Relaxed structures: I4/mmm Ba4As2O(001) on F-43m CdSe(110)

5 cells of Ba4As2O(001) on 5 of CdSe(110), with [1-10] along [1-1-2]; the film is strained by +4.7% and −4.4% in the plane and +0.1% along its normal. The learned potential PET-MAD placed the film on the substrate, for up to three pairs of terminations. DFT then relaxed up to 6 Å on each side of the interface, with the rest of the substrate held and the rest of the film rigid, and the same atoms of each slab alone.

The interface (30 As, 60 Ba, 55 Cd, 15 O and 55 Se atoms), relaxed in r2SCAN+rVV10:
215
Lattice="4.3211 6.1109 0 -12.9632 12.2218 0 0 0 61.44" pbc="T T F"
Se -6.476 7.804 6.962
Se -2.155 7.804 6.962
Se 2.166 7.804 6.962
Se -10.797 13.915 6.962
Se -6.476 13.915 6.962
Cd 0.005 0.479 7.694
Cd -4.316 6.59 7.694
Cd 0.005 6.59 7.694
Cd -8.637 12.701 7.694
Cd -4.316 12.701 7.694
Cd -2.156 3.071 9.187
Cd 2.165 3.071 9.187
Cd -6.477 9.182 9.187
Cd -2.156 9.182 9.187
Cd -6.477 15.293 9.187
Se -4.318 4.598 9.356
Se 0.004 4.598 9.356
Se -8.639 10.708 9.356
Se -4.318 10.708 9.356
Se -8.639 16.819 9.356
Se -6.477 7.685 11.424
Se -2.156 7.685 11.424
Se 2.165 7.685 11.424
Se -10.798 13.796 11.424
Se -6.477 13.796 11.424
Cd 0.005 0.041 11.513
Cd -4.316 6.152 11.513
Cd 0.005 6.152 11.513
Cd -8.637 12.262 11.513
Cd -4.316 12.263 11.513
Cd -2.16 3.056 13.618
Cd 2.16 3.055 13.618
Se -4.321 4.583 13.618
Se 0 4.583 13.618
Cd -6.482 9.166 13.618
Cd -2.16 9.166 13.618
Se -8.642 10.694 13.618
Se -4.321 10.694 13.618
Cd -6.482 15.277 13.618
Se -8.642 16.805 13.618
Cd 0 0 15.779
Cd -4.321 6.111 15.779
Cd 0 6.111 15.779
Se -6.482 7.639 15.779
Se -2.16 7.639 15.779
Se 2.161 7.639 15.779
Cd -8.642 12.222 15.779
Cd -4.321 12.222 15.779
Se -10.803 13.75 15.779
Se -6.482 13.749 15.779
Cd -2.16 3.056 17.939
Cd 2.16 3.055 17.939
Se -4.321 4.583 17.939
Se 0 4.583 17.939
Cd -6.482 9.166 17.939
Cd -2.16 9.166 17.939
Se -8.642 10.694 17.939
Se -4.321 10.694 17.939
Cd -6.482 15.277 17.939
Se -8.642 16.805 17.939
Cd 0 0 20.1
Cd -4.321 6.111 20.1
Cd 0 6.111 20.1
Se -6.482 7.639 20.1
Se -2.16 7.639 20.1
Se 2.161 7.639 20.1
Cd -8.642 12.222 20.1
Cd -4.321 12.222 20.1
Se -10.803 13.75 20.1
Se -6.482 13.749 20.1
Cd -2.16 3.056 22.261
Cd 2.16 3.055 22.261
Se -4.321 4.583 22.261
Se 0 4.583 22.261
Cd -6.482 9.166 22.261
Cd -2.16 9.166 22.261
Se -8.642 10.694 22.261
Se -4.321 10.694 22.261
Cd -6.482 15.277 22.261
Se -8.642 16.805 22.261
Cd -0.001 0.093 24.274
Se 2.089 7.568 24.319
Se -6.457 13.559 24.277
Cd -0.143 6.156 24.382
Se -6.466 7.651 24.423
Se -10.74 13.725 24.414
Cd -4.303 6.059 24.527
Se -2.231 7.745 24.453
Cd -8.648 12.079 24.549
Cd -4.236 12.111 24.546
Cd 2.135 3.314 26.345
Se -8.472 16.697 26.316
Cd -2.322 3.03 26.414
Se -0.139 4.533 26.412
Cd -6.358 15.038 26.404
Cd -6.367 9.327 26.456
Cd -2.021 9.454 26.468
Se -8.732 10.639 26.809
Se -4.197 4.802 26.869
Se -4.254 10.861 26.934
Cd 0.39 0.574 27.545
Se 2.265 7.208 28.316
Se -1.459 7.691 28.449
Se -6.933 13.473 28.425
Se -6.297 7.647 28.507
Se -10.947 14.34 28.762
Cd -9.314 12.182 29.056
Cd -4.496 12.972 29.18
Ba 0.107 4.994 29.521
Cd -3.71 8.022 29.558
Cd 0.592 8.829 29.638
Ba -6.688 10.131 30.572
Ba -1.607 11.538 30.756
Ba -7.754 15.131 31.028
Ba -0.224 1.222 31.138
As -9.726 11.651 31.593
As -2.79 3.695 31.739
As -4.585 12.819 31.79
As 2.361 4.632 31.875
As -4.253 8.252 31.99
Ba -1.279 8.747 33.655
O -7.713 14.915 33.743
O 0.045 1.48 33.808
Ba -0.264 4.081 33.885
Ba -10.342 14.224 33.947
Ba -7.216 12.433 33.954
Ba -6.523 7.517 34.148
Ba -9.432 9.426 34.063
Ba 1.731 7.1 34.175
Ba -3.406 5.753 34.27
Ba -4.271 10.559 34.291
Ba -8.293 17.31 34.265
O -1.655 11.146 34.377
O -0.811 6.445 34.517
O -6.918 10.005 34.492
As -2.99 3.297 36.427
As 2.195 4.519 36.427
As -3.854 8.186 36.427
As -9.904 11.852 36.427
As -4.718 13.074 36.427
Ba 0.035 1.464 37.106
Ba -0.829 6.352 37.106
Ba -6.879 10.019 37.106
Ba -1.694 11.241 37.106
Ba -7.743 14.908 37.106
Ba -2.99 3.297 39.69
Ba 2.195 4.519 39.69
Ba -3.854 8.186 39.69
Ba -9.904 11.852 39.69
Ba -4.718 13.074 39.69
As 0.035 1.464 40.37
As -0.829 6.352 40.37
As -6.879 10.019 40.37
As -1.694 11.241 40.37
As -7.743 14.908 40.37
O -2.99 3.297 42.714
Ba -0.397 3.908 42.714
O 2.195 4.519 42.714
Ba -3.422 5.741 42.714
Ba 1.763 6.963 42.714
Ba -6.447 7.575 42.714
O -3.854 8.186 42.714
Ba -1.262 8.797 42.714
Ba -9.472 9.408 42.714
Ba -4.286 10.63 42.714
O -9.904 11.852 42.714
Ba -7.311 12.463 42.714
O -4.718 13.074 42.714
Ba -10.336 14.297 42.714
Ba -8.175 17.352 42.714
As 0.035 1.464 45.057
As -0.829 6.352 45.057
As -6.879 10.019 45.057
As -1.694 11.241 45.057
As -7.743 14.908 45.057
Ba -2.99 3.297 45.737
Ba 2.195 4.519 45.737
Ba -3.854 8.186 45.737
Ba -9.904 11.852 45.737
Ba -4.718 13.074 45.737
Ba 0.035 1.464 48.321
Ba -0.829 6.352 48.321
Ba -6.879 10.019 48.321
Ba -1.694 11.241 48.321
Ba -7.743 14.908 48.321
As -2.99 3.297 49
As 2.195 4.519 49
As -3.854 8.186 49
As -9.904 11.852 49
As -4.718 13.074 49
Ba -0.39 3.916 51.397
Ba -6.439 7.583 51.397
Ba -1.254 8.805 51.397
Ba -7.303 12.471 51.397
Ba -8.168 17.36 51.397
Ba -3.423 5.742 51.59
Ba 1.762 6.964 51.59
Ba -9.472 9.408 51.59
Ba -4.287 10.63 51.59
Ba -10.337 14.297 51.59
O 0.028 1.466 51.923
O -0.836 6.355 51.923
O -6.885 10.022 51.923
O -1.7 11.244 51.923
O -7.75 14.91 51.923
As -3.006 3.291 53.763
As 2.179 4.513 53.763
As -3.871 8.18 53.763
As -9.92 11.846 53.763
As -4.735 13.069 53.763
Ba 0.032 1.474 54.478
Ba -0.832 6.363 54.478
Ba -6.881 10.03 54.478
Ba -1.696 11.252 54.478
Ba -7.745 14.918 54.478

The strained slab of I4/mmm Ba4As2O(001) alone (30 As, 60 Ba and 15 O atoms), relaxed in r2SCAN+rVV10:
105
Lattice="4.3211 6.1109 0 -12.9632 12.2218 0 0 0 38.4" pbc="T T F"
Ba 0.001 1.436 7.481
Ba -0.909 6.296 7.499
Ba -7.052 9.935 7.488
Ba -1.521 11.343 7.487
Ba -7.644 14.989 7.499
As -2.957 3.353 8.107
As -9.953 11.787 8.105
As 2.206 4.538 8.183
As -3.894 8.101 8.166
As -4.681 13.166 8.163
O 0.03 1.464 10.025
O -0.835 6.359 10.047
O -6.898 10.031 10.028
O -1.676 11.242 10.029
O -7.738 14.908 10.047
Ba -4.287 10.64 10.203
Ba 1.744 7.103 10.312
Ba -10.321 14.168 10.28
Ba -3.409 5.659 10.416
Ba -9.482 9.491 10.418
Ba -0.235 3.952 10.506
Ba -6.442 7.582 10.53
Ba -1.38 8.771 10.502
Ba -7.204 12.498 10.51
Ba -8.328 17.315 10.525
As -2.992 3.3 12.911
As 2.193 4.522 12.911
As -3.856 8.188 12.911
As -9.905 11.855 12.911
As -4.72 13.077 12.911
Ba 0.033 1.466 13.59
Ba -0.831 6.355 13.59
Ba -6.881 10.022 13.59
Ba -1.695 11.244 13.59
Ba -7.745 14.911 13.59
Ba -2.992 3.3 16.174
Ba 2.193 4.522 16.174
Ba -3.856 8.188 16.174
Ba -9.905 11.855 16.174
Ba -4.72 13.077 16.174
As 0.033 1.466 16.854
As -0.831 6.355 16.854
As -6.881 10.022 16.854
As -1.695 11.244 16.854
As -7.745 14.911 16.854
O -2.992 3.3 19.198
Ba -0.399 3.911 19.198
O 2.193 4.522 19.198
Ba -3.424 5.744 19.198
Ba 1.761 6.966 19.198
Ba -6.449 7.577 19.198
O -3.856 8.188 19.198
Ba -1.263 8.8 19.198
Ba -9.473 9.411 19.198
Ba -4.288 10.633 19.198
O -9.905 11.855 19.198
Ba -7.313 12.466 19.198
O -4.72 13.077 19.198
Ba -10.338 14.299 19.198
Ba -8.177 17.355 19.198
As 0.033 1.466 21.542
As -0.831 6.355 21.542
As -6.881 10.022 21.542
As -1.695 11.244 21.542
As -7.745 14.911 21.542
Ba -2.992 3.3 22.221
Ba 2.193 4.522 22.221
Ba -3.856 8.188 22.221
Ba -9.905 11.855 22.221
Ba -4.72 13.077 22.221
Ba 0.033 1.466 24.805
Ba -0.831 6.355 24.805
Ba -6.881 10.022 24.805
Ba -1.695 11.244 24.805
Ba -7.745 14.911 24.805
As -2.992 3.3 25.485
As 2.193 4.522 25.485
As -3.856 8.188 25.485
As -9.905 11.855 25.485
As -4.72 13.077 25.485
Ba -0.391 3.919 27.881
Ba -6.441 7.585 27.881
Ba -1.256 8.807 27.881
Ba -7.305 12.474 27.881
Ba -8.169 17.363 27.881
Ba -3.425 5.744 28.074
Ba 1.761 6.966 28.074
Ba -9.474 9.411 28.074
Ba -4.289 10.633 28.074
Ba -10.338 14.3 28.074
O 0.026 1.469 28.407
O -0.838 6.358 28.407
O -6.887 10.024 28.407
O -1.702 11.247 28.407
O -7.751 14.913 28.407
As -3.008 3.294 30.247
As 2.177 4.516 30.247
As -3.873 8.183 30.247
As -9.922 11.849 30.247
As -4.737 13.071 30.247
Ba 0.031 1.477 30.962
Ba -0.834 6.366 30.962
Ba -6.883 10.032 30.962
Ba -1.698 11.255 30.962
Ba -7.747 14.921 30.962
